Relaxed structures from a DFT study of Cr on Ru's site at the antiphase boundary on (110) in RuAl (Pm-3m)

They can include metastable forms and reference structures, such as a clean host or a free molecule. Learned potentials proposed many of the starting structures, and made any amorphous part.

A guest at one site (Al66CrRu65, net moment 2.5 μB), relaxed in r2SCAN:
132
Lattice="0 8.4377 0 -8.9495 0 0 -1.4916 0.5593 23.3739" pbc="T T T"
Ru -8.94 1.808 0.945
Ru -5.959 1.808 0.944
Ru -2.972 1.808 0.945
Al -7.452 3.919 0.948
Al -4.466 3.918 0.946
Al -1.48 3.919 0.948
Ru -8.939 6.027 0.943
Ru -5.956 6.026 0.946
Ru -2.974 6.027 0.945
Al -7.451 8.137 0.945
Al -4.466 8.138 0.944
Al -1.48 8.137 0.944
Al -4.465 1.812 3.046
Ru -5.958 8.141 3.049
Ru -2.97 8.141 3.049
Al -7.454 1.813 3.057
Al -1.475 1.813 3.057
Ru -8.939 3.924 3.058
Ru -5.957 3.921 3.054
Ru -2.971 3.921 3.054
Al -7.45 6.031 3.056
Al -4.464 6.032 3.058
Al -1.479 6.031 3.055
Ru -8.939 8.139 3.053
Ru -5.95 1.817 5.148
Ru -2.98 1.817 5.148
Ru -8.939 1.814 5.171
Al -7.454 3.922 5.176
Al -4.465 3.929 5.166
Al -1.475 3.921 5.177
Ru -8.94 6.037 5.165
Ru -5.962 6.033 5.158
Ru -2.965 6.034 5.159
Al -7.451 8.144 5.17
Al -4.465 8.136 5.157
Al -1.478 8.145 5.169
Al -7.421 1.807 7.228
Al -4.466 1.805 7.247
Al -1.509 1.808 7.228
Al -4.465 6.022 7.247
Ru -8.94 3.894 7.342
Ru -5.957 3.919 7.282
Ru -2.975 3.919 7.282
Al -7.453 6.026 7.26
Al -1.478 6.026 7.261
Ru -5.953 8.131 7.27
Ru -2.978 8.131 7.27
Ru -8.94 8.162 7.332
Al -4.464 3.939 9.315
Al -7.404 4.004 9.344
Al -1.525 4.003 9.344
Al -7.394 8.128 9.319
Al -1.533 8.128 9.319
Al -4.464 8.185 9.315
Ru -5.968 1.825 9.447
Ru -2.96 1.824 9.445
Cr -8.939 1.873 9.491
Ru -2.997 6.05 9.478
Ru -8.938 6.061 9.484
Ru -5.93 6.05 9.477
Ru -7.45 2.341 11.555
Ru -4.473 2.347 11.56
Ru -1.494 2.34 11.555
Ru -7.459 6.573 11.582
Ru -4.471 6.574 11.579
Ru -1.483 6.574 11.583
Al -8.946 4.427 11.717
Al -5.959 4.452 11.735
Al -2.983 4.45 11.735
Al -5.965 8.667 11.733
Al -2.979 8.668 11.733
Al -8.945 8.669 11.773
Al -8.947 2.367 13.774
Al -5.964 2.37 13.777
Al -2.975 2.371 13.778
Ru -7.457 4.48 13.764
Ru -4.47 4.478 13.769
Ru -1.483 4.481 13.764
Al -8.944 6.589 13.797
Al -5.96 6.589 13.795
Al -2.98 6.588 13.796
Ru -7.449 8.694 13.781
Ru -4.469 8.699 13.771
Ru -1.491 8.693 13.78
Ru -7.454 2.364 15.88
Ru -4.471 2.364 15.881
Ru -1.488 2.364 15.881
Al -8.945 4.472 15.885
Al -5.964 4.474 15.883
Al -2.977 4.474 15.883
Ru -7.455 6.58 15.892
Ru -4.472 6.58 15.89
Ru -1.486 6.58 15.892
Al -8.946 8.695 15.89
Al -5.96 8.694 15.89
Al -2.981 8.693 15.89
Al -8.945 2.366 17.987
Al -5.964 2.366 17.987
Al -2.979 2.365 17.987
Ru -7.454 4.475 18
Ru -4.471 4.475 17.997
Ru -1.489 4.475 17.999
Al -8.946 6.584 17.995
Al -5.962 6.585 17.994
Al -2.98 6.585 17.993
Ru -7.454 8.695 18
Ru -4.472 8.696 18.001
Ru -1.488 8.695 18
Ru -7.454 2.371 20.101
Ru -4.47 2.371 20.101
Ru -1.487 2.371 20.101
Al -8.944 4.479 20.107
Al -5.961 4.478 20.107
Al -2.979 4.479 20.106
Ru -7.453 6.589 20.104
Ru -4.47 6.589 20.103
Ru -1.487 6.589 20.103
Al -8.944 8.698 20.106
Al -5.961 8.698 20.108
Al -2.978 8.698 20.107
Al -8.943 2.369 22.209
Al -5.959 2.369 22.21
Al -2.975 2.369 22.209
Ru -7.451 4.478 22.214
Ru -4.467 4.478 22.214
Ru -1.485 4.479 22.212
Al -8.942 6.587 22.211
Al -5.959 6.588 22.211
Al -2.977 6.588 22.211
Ru -7.451 8.697 22.213
Ru -4.468 8.697 22.213
Ru -1.484 8.696 22.211

A guest at one site (Al66CrRu65, net moment 3.3 μB), relaxed in r2SCAN:
132
Lattice="0 8.4377 0 -8.9495 0 0 -1.4916 0.5593 23.3739" pbc="T T T"
Ru -8.94 1.826 0.945
Ru -5.957 1.822 0.943
Ru -2.973 1.823 0.943
Al -7.451 3.933 0.94
Al -4.466 3.933 0.943
Al -1.48 3.933 0.94
Ru -8.94 6.038 0.945
Ru -5.957 6.04 0.943
Ru -2.973 6.04 0.943
Al -7.452 8.151 0.934
Al -4.466 8.152 0.913
Al -1.479 8.152 0.934
Ru -8.939 3.935 3.049
Ru -5.965 3.936 3.043
Ru -2.964 3.936 3.043
Ru -8.939 8.154 3.036
Ru -5.935 8.155 3.02
Ru -2.993 8.154 3.021
Al -7.451 1.824 3.062
Al -4.465 1.84 3.058
Al -1.478 1.824 3.062
Al -7.45 6.048 3.063
Al -4.465 6.033 3.059
Al -1.478 6.048 3.063
Al -4.465 3.937 5.148
Al -7.4 8.157 5.085
Al -1.529 8.157 5.085
Ru -8.94 1.788 5.204
Ru -5.955 1.83 5.161
Ru -2.974 1.829 5.161
Al -7.453 3.937 5.163
Al -1.478 3.937 5.163
Ru -5.956 6.049 5.163
Ru -2.974 6.049 5.162
Ru -8.94 6.09 5.205
Al -4.466 8.156 5.163
Al -4.466 1.799 7.252
Al -7.407 1.879 7.258
Al -1.524 1.879 7.258
Ru -8.941 3.929 7.287
Ru -5.934 3.931 7.282
Ru -2.997 3.931 7.282
Al -7.411 5.979 7.259
Al -1.522 5.979 7.259
Al -4.466 6.058 7.256
Cr -8.94 8.149 7.261
Ru -6.023 8.147 7.284
Ru -2.909 8.148 7.282
Al -7.444 3.964 9.319
Al -4.464 3.973 9.331
Al -1.484 3.964 9.319
Al -4.464 8.18 9.301
Ru -8.938 1.813 9.442
Ru -8.939 6.097 9.442
Al -7.409 8.195 9.395
Al -1.52 8.195 9.395
Ru -5.948 1.844 9.473
Ru -2.978 1.844 9.474
Ru -5.958 6.062 9.475
Ru -2.971 6.063 9.475
Ru -7.457 2.363 11.562
Ru -4.471 2.368 11.569
Ru -1.486 2.364 11.564
Ru -7.456 6.586 11.572
Ru -4.472 6.578 11.574
Ru -1.488 6.585 11.574
Al -8.947 4.466 11.736
Al -5.967 4.461 11.734
Al -2.976 4.461 11.735
Al -8.946 8.684 11.744
Al -5.954 8.682 11.746
Al -2.989 8.682 11.746
Al -8.944 2.385 13.789
Al -5.965 2.386 13.789
Al -2.976 2.386 13.789
Ru -7.454 4.493 13.769
Ru -4.47 4.491 13.767
Ru -1.486 4.493 13.77
Al -8.944 6.603 13.793
Al -5.961 6.602 13.793
Al -2.979 6.603 13.793
Ru -7.453 8.712 13.772
Ru -4.47 8.713 13.774
Ru -1.487 8.712 13.773
Ru -7.454 2.377 15.886
Ru -4.471 2.376 15.885
Ru -1.487 2.377 15.886
Al -8.945 4.488 15.886
Al -5.961 4.488 15.884
Al -2.98 4.488 15.884
Ru -7.454 6.594 15.888
Ru -4.471 6.595 15.888
Ru -1.488 6.594 15.888
Al -8.945 8.707 15.887
Al -5.963 8.707 15.888
Al -2.978 8.707 15.888
Al -8.945 2.38 17.99
Al -5.962 2.38 17.99
Al -2.98 2.38 17.989
Ru -7.454 4.489 17.997
Ru -4.472 4.49 17.997
Ru -1.489 4.49 17.997
Al -8.945 6.599 17.99
Al -5.963 6.599 17.991
Al -2.979 6.599 17.991
Ru -7.455 8.709 17.998
Ru -4.471 8.709 17.997
Ru -1.488 8.709 17.997
Ru -7.454 2.385 20.101
Ru -4.47 2.385 20.101
Ru -1.487 2.386 20.101
Al -8.943 4.493 20.102
Al -5.961 4.493 20.104
Al -2.979 4.493 20.103
Ru -7.454 6.603 20.102
Ru -4.47 6.603 20.102
Ru -1.487 6.602 20.101
Al -8.946 8.712 20.1
Al -5.961 8.712 20.101
Al -2.976 8.711 20.1
Al -8.944 2.383 22.211
Al -5.959 2.382 22.209
Al -2.975 2.383 22.211
Ru -7.45 4.492 22.209
Ru -4.468 4.492 22.209
Ru -1.485 4.492 22.205
Al -8.944 6.601 22.211
Al -5.959 6.602 22.209
Al -2.975 6.601 22.211
Ru -7.454 8.711 22.202
Ru -4.464 8.711 22.202
Ru -1.484 8.711 22.206

A guest at one site (Al66CrRu65, net moment 3 μB), relaxed in r2SCAN:
132
Lattice="0 8.4377 0 -8.9495 0 0 -1.4916 0.5593 23.3739" pbc="T T T"
Ru -8.94 1.828 0.933
Ru -5.938 1.827 0.919
Ru -2.993 1.828 0.92
Al -7.452 3.936 0.947
Al -4.466 3.95 0.942
Al -1.479 3.936 0.947
Ru -8.94 6.047 0.941
Ru -5.965 6.046 0.937
Ru -2.965 6.047 0.937
Al -4.466 8.146 0.942
Al -7.452 8.159 0.949
Al -1.479 8.16 0.949
Al -7.405 1.83 2.986
Al -1.524 1.83 2.985
Ru -5.955 3.941 3.047
Ru -2.973 3.94 3.047
Al -4.464 6.049 3.035
Ru -5.954 8.157 3.047
Ru -2.975 8.157 3.047
Al -4.466 1.831 3.065
Ru -8.939 3.9 3.087
Al -7.453 6.05 3.059
Al -1.476 6.05 3.059
Ru -8.939 8.197 3.088
Cr -8.94 1.831 5.159
Ru -6.028 1.832 5.163
Ru -2.901 1.832 5.162
Al -4.465 3.907 5.161
Al -7.407 4.003 5.163
Al -1.522 4.003 5.163
Ru -8.939 6.053 5.165
Ru -5.921 6.051 5.161
Ru -3.008 6.05 5.161
Al -7.405 8.095 5.162
Al -1.525 8.095 5.162
Al -4.465 8.189 5.163
Al -4.466 1.822 7.246
Ru -8.94 3.893 7.242
Ru -8.94 8.196 7.244
Al -7.406 1.824 7.322
Al -1.526 1.824 7.322
Ru -5.955 3.934 7.284
Ru -2.977 3.934 7.283
Al -7.452 6.042 7.253
Al -4.466 6.042 7.275
Al -1.48 6.042 7.253
Ru -5.957 8.152 7.286
Ru -2.975 8.152 7.285
Al -7.453 3.962 9.31
Al -4.464 3.969 9.321
Al -1.477 3.961 9.309
Al -7.455 8.18 9.312
Al -4.464 8.176 9.32
Al -1.475 8.18 9.312
Ru -8.94 1.842 9.48
Ru -5.946 1.842 9.493
Ru -2.983 1.842 9.494
Ru -8.94 6.052 9.473
Ru -5.964 6.059 9.48
Ru -2.965 6.059 9.48
Ru -7.452 2.376 11.579
Ru -4.471 2.377 11.589
Ru -1.488 2.375 11.58
Ru -7.456 6.596 11.573
Ru -4.472 6.592 11.575
Ru -1.488 6.596 11.575
Al -8.946 4.473 11.725
Al -5.964 4.472 11.731
Al -2.978 4.471 11.731
Al -8.946 8.692 11.732
Al -5.963 8.687 11.732
Al -2.979 8.687 11.733
Al -8.944 2.399 13.794
Al -5.963 2.399 13.796
Al -2.977 2.399 13.796
Ru -7.454 4.507 13.767
Ru -4.47 4.507 13.768
Ru -1.486 4.507 13.766
Al -8.944 6.618 13.792
Al -5.962 6.617 13.792
Al -2.978 6.617 13.792
Ru -7.453 8.725 13.768
Ru -4.47 8.725 13.768
Ru -1.486 8.725 13.769
Ru -7.455 2.389 15.888
Ru -4.47 2.389 15.887
Ru -1.487 2.389 15.887
Al -8.945 4.501 15.884
Al -5.963 4.5 15.884
Al -2.979 4.5 15.883
Ru -7.453 6.607 15.887
Ru -4.471 6.607 15.886
Ru -1.488 6.607 15.886
Al -8.945 8.719 15.884
Al -5.962 8.72 15.885
Al -2.979 8.719 15.884
Al -8.946 2.39 17.988
Al -5.962 2.391 17.988
Al -2.978 2.39 17.987
Ru -7.455 4.501 17.997
Ru -4.471 4.501 17.997
Ru -1.488 4.502 17.996
Al -8.944 6.609 17.989
Al -5.962 6.609 17.99
Al -2.98 6.609 17.989
Ru -7.454 8.719 17.997
Ru -4.471 8.719 17.997
Ru -1.488 8.718 17.996
Ru -7.456 2.393 20.095
Ru -4.467 2.393 20.094
Ru -1.487 2.393 20.098
Al -8.945 4.502 20.104
Al -5.961 4.501 20.103
Al -2.977 4.502 20.104
Ru -7.453 6.612 20.1
Ru -4.47 6.612 20.1
Ru -1.487 6.612 20.097
Al -8.946 8.72 20.104
Al -5.961 8.721 20.104
Al -2.977 8.72 20.104
Al -8.945 2.39 22.203
Al -5.959 2.39 22.184
Al -2.974 2.39 22.203
Ru -7.451 4.5 22.208
Ru -4.467 4.5 22.208
Ru -1.484 4.503 22.209
Al -8.944 6.609 22.207
Al -5.959 6.609 22.21
Al -2.974 6.609 22.207
Ru -7.451 8.718 22.209
Ru -4.467 8.717 22.209
Ru -1.484 8.715 22.21

A guest at one site (Al66CrRu65, net moment 2.7 μB), relaxed in r2SCAN:
132
Lattice="0 8.4377 0 -8.9495 0 0 -1.4916 0.5593 23.3739" pbc="T T T"
Cr -8.941 1.835 0.944
Ru -6.029 1.834 0.946
Ru -2.901 1.835 0.943
Al -4.467 3.911 0.942
Al -7.409 4.009 0.942
Al -1.522 4.009 0.942
Ru -8.94 6.053 0.946
Ru -5.919 6.053 0.944
Ru -3.011 6.053 0.945
Al -7.409 8.099 0.942
Al -1.523 8.099 0.942
Al -4.466 8.198 0.942
Al -4.464 1.836 3.045
Ru -8.939 3.907 3.015
Ru -8.938 8.201 3.014
Al -7.409 1.836 3.125
Al -1.522 1.836 3.124
Ru -5.955 3.946 3.053
Ru -2.974 3.946 3.052
Al -7.452 6.055 3.054
Al -4.465 6.055 3.078
Al -1.477 6.055 3.054
Ru -5.955 8.163 3.052
Ru -2.974 8.163 3.052
Ru -8.94 1.838 5.173
Ru -5.938 1.838 5.183
Ru -2.992 1.838 5.183
Al -7.452 3.942 5.159
Al -1.479 3.942 5.159
Al -4.465 3.955 5.164
Ru -8.94 6.057 5.165
Ru -5.965 6.057 5.168
Ru -2.965 6.056 5.168
Al -7.452 8.167 5.159
Al -4.465 8.153 5.164
Al -1.479 8.166 5.159
Al -7.451 1.828 7.262
Al -4.466 1.829 7.28
Al -1.482 1.828 7.262
Ru -8.941 3.941 7.281
Ru -5.958 3.94 7.283
Ru -2.974 3.94 7.283
Al -7.451 6.047 7.26
Al -4.466 6.047 7.258
Al -1.481 6.047 7.26
Ru -8.941 8.156 7.282
Ru -5.958 8.158 7.284
Ru -2.974 8.158 7.283
Al -7.449 3.973 9.318
Al -4.465 3.973 9.319
Al -1.481 3.973 9.317
Al -7.449 8.191 9.318
Al -4.464 8.19 9.32
Al -1.481 8.191 9.318
Ru -2.972 1.85 9.48
Ru -8.94 1.851 9.478
Ru -5.958 1.85 9.48
Ru -8.939 6.069 9.479
Ru -5.956 6.069 9.477
Ru -2.972 6.067 9.477
Ru -7.454 2.383 11.574
Ru -4.471 2.384 11.575
Ru -1.487 2.383 11.575
Ru -7.453 6.602 11.574
Ru -4.471 6.603 11.573
Ru -1.486 6.603 11.574
Al -8.945 4.48 11.73
Al -5.962 4.48 11.731
Al -2.979 4.48 11.73
Al -8.945 8.698 11.731
Al -5.962 8.698 11.732
Al -2.979 8.698 11.731
Al -8.945 2.404 13.788
Al -5.961 2.404 13.79
Al -2.976 2.404 13.788
Ru -7.453 4.512 13.767
Ru -4.469 4.512 13.767
Ru -1.486 4.512 13.766
Al -8.943 6.623 13.789
Al -5.96 6.623 13.79
Al -2.979 6.623 13.789
Ru -7.453 8.731 13.767
Ru -4.469 8.731 13.767
Ru -1.486 8.73 13.767
Ru -7.456 2.395 15.88
Ru -4.468 2.395 15.88
Ru -1.487 2.395 15.884
Al -8.946 4.507 15.884
Al -5.961 4.506 15.883
Al -2.977 4.507 15.884
Ru -7.453 6.614 15.885
Ru -4.471 6.614 15.884
Ru -1.487 6.614 15.88
Al -8.946 8.726 15.884
Al -5.962 8.726 15.883
Al -2.978 8.725 15.884
Al -8.948 2.396 17.983
Al -5.962 2.396 17.966
Al -2.976 2.396 17.984
Ru -7.455 4.507 17.996
Ru -4.471 4.507 17.996
Ru -1.488 4.509 17.997
Al -8.947 6.615 17.986
Al -5.962 6.615 17.99
Al -2.976 6.615 17.986
Ru -7.454 8.725 17.996
Ru -4.471 8.724 17.996
Ru -1.488 8.722 17.996
Ru -7.435 2.399 20.077
Ru -4.489 2.399 20.078
Ru -1.486 2.399 20.09
Al -8.948 4.505 20.109
Al -5.961 4.518 20.104
Al -2.974 4.505 20.109
Ru -7.462 6.618 20.094
Ru -4.461 6.618 20.094
Ru -1.487 6.618 20.095
Al -8.948 8.729 20.109
Al -5.961 8.715 20.104
Al -2.973 8.729 20.109
Al -8.902 2.396 22.143
Al -3.016 2.396 22.141
Al -5.96 2.396 22.221
Ru -7.45 4.507 22.207
Ru -4.469 4.506 22.207
Ru -1.485 4.468 22.245
Al -8.948 6.615 22.212
Al -5.959 6.615 22.188
Al -2.971 6.615 22.212
Ru -7.45 8.723 22.207
Ru -4.469 8.723 22.207
Ru -1.485 8.761 22.245

A guest at one site (Al66CrRu65, net moment 2.7 μB), relaxed in r2SCAN:
132
Lattice="0 8.4377 0 -8.9495 0 0 -1.4916 0.5593 23.3739" pbc="T T T"
Ru -5.954 1.771 0.917
Al -7.44 3.918 0.949
Al -4.468 3.918 0.949
Ru -5.954 6.063 0.917
Al -1.479 8.137 0.938
Ru -8.938 1.809 0.955
Ru -2.969 1.809 0.955
Al -1.48 3.919 0.971
Ru -8.938 6.025 0.955
Ru -2.97 6.026 0.955
Al -7.487 8.137 1.017
Al -4.423 8.137 1.018
Al -7.441 1.808 3.058
Al -4.466 1.808 3.058
Al -1.478 1.823 3.063
Ru -8.926 3.919 3.065
Ru -5.953 3.92 3.064
Ru -2.98 3.919 3.065
Al -7.442 6.032 3.058
Al -4.465 6.033 3.059
Al -1.479 6.017 3.063
Ru -8.956 8.138 3.081
Ru -5.954 8.138 3.069
Ru -2.949 8.139 3.08
Ru -8.936 1.813 5.169
Ru -5.953 1.815 5.168
Ru -2.971 1.813 5.169
Al -7.443 3.92 5.176
Al -4.465 3.92 5.176
Al -1.479 3.92 5.171
Ru -8.937 6.031 5.169
Ru -5.954 6.029 5.168
Ru -2.97 6.031 5.169
Al -7.443 8.139 5.177
Al -4.464 8.138 5.176
Al -1.479 8.139 5.195
Al -7.445 1.803 7.263
Al -4.464 1.804 7.263
Al -1.48 1.802 7.264
Ru -8.939 3.914 7.29
Ru -5.954 3.914 7.294
Ru -2.97 3.914 7.29
Al -7.445 6.021 7.263
Al -4.464 6.021 7.263
Al -1.48 6.022 7.265
Ru -8.935 8.133 7.294
Ru -5.954 8.133 7.29
Ru -2.974 8.132 7.295
Al -7.447 3.947 9.326
Al -4.46 3.947 9.326
Al -1.479 3.947 9.326
Al -7.443 8.166 9.328
Al -4.464 8.166 9.328
Al -1.478 8.166 9.327
Ru -8.936 1.824 9.482
Ru -5.954 1.825 9.481
Ru -2.969 1.824 9.482
Ru -8.936 6.043 9.482
Ru -5.954 6.042 9.482
Ru -2.97 6.044 9.482
Ru -7.45 2.358 11.579
Ru -4.468 2.358 11.579
Ru -1.485 2.357 11.579
Ru -7.451 6.576 11.58
Ru -4.468 6.576 11.579
Ru -1.485 6.576 11.579
Al -8.944 4.453 11.735
Al -5.958 4.454 11.735
Al -2.976 4.453 11.735
Al -8.941 8.672 11.733
Al -5.961 8.672 11.733
Al -2.977 8.672 11.734
Al -8.94 2.379 13.798
Al -5.96 2.379 13.798
Al -2.975 2.378 13.796
Ru -7.45 4.487 13.767
Ru -4.465 4.487 13.771
Ru -1.485 4.487 13.771
Al -8.94 6.597 13.798
Al -5.959 6.597 13.798
Al -2.975 6.598 13.797
Ru -7.45 8.705 13.771
Ru -4.469 8.706 13.767
Ru -1.481 8.706 13.767
Ru -7.451 2.371 15.893
Ru -4.468 2.369 15.892
Ru -1.485 2.37 15.892
Al -8.94 4.48 15.885
Al -5.961 4.481 15.885
Al -2.976 4.481 15.89
Ru -7.451 6.585 15.893
Ru -4.468 6.587 15.892
Ru -1.484 6.587 15.892
Al -8.94 8.7 15.885
Al -5.961 8.7 15.884
Al -2.975 8.699 15.866
Al -8.939 2.368 18.002
Al -5.963 2.368 18.003
Al -2.976 2.383 17.998
Ru -7.451 4.481 17.997
Ru -4.478 4.481 17.996
Ru -1.475 4.481 17.996
Al -8.938 6.593 18.003
Al -5.963 6.593 18.003
Al -2.977 6.578 17.998
Ru -7.451 8.7 17.992
Ru -4.448 8.7 17.98
Ru -1.505 8.7 17.981
Al -8.981 8.701 20.043
Al -5.918 8.701 20.044
Ru -7.451 2.337 20.144
Ru -4.466 2.375 20.106
Ru -1.485 2.375 20.106
Al -8.936 4.482 20.112
Al -5.964 4.482 20.112
Al -2.975 4.482 20.09
Ru -7.451 6.63 20.144
Ru -4.466 6.591 20.106
Ru -1.486 6.592 20.106
Al -2.976 8.701 20.123
Al -2.973 2.338 22.217
Al -8.979 2.433 22.218
Al -5.917 2.433 22.217
Ru -7.448 4.48 22.217
Ru -4.43 4.48 22.217
Ru -1.517 4.48 22.218
Al -8.979 6.527 22.218
Al -5.917 6.527 22.217
Al -2.973 6.622 22.218
Ru -10.361 8.699 22.216
Cr -7.448 8.699 22.217
Ru -4.535 8.699 22.219
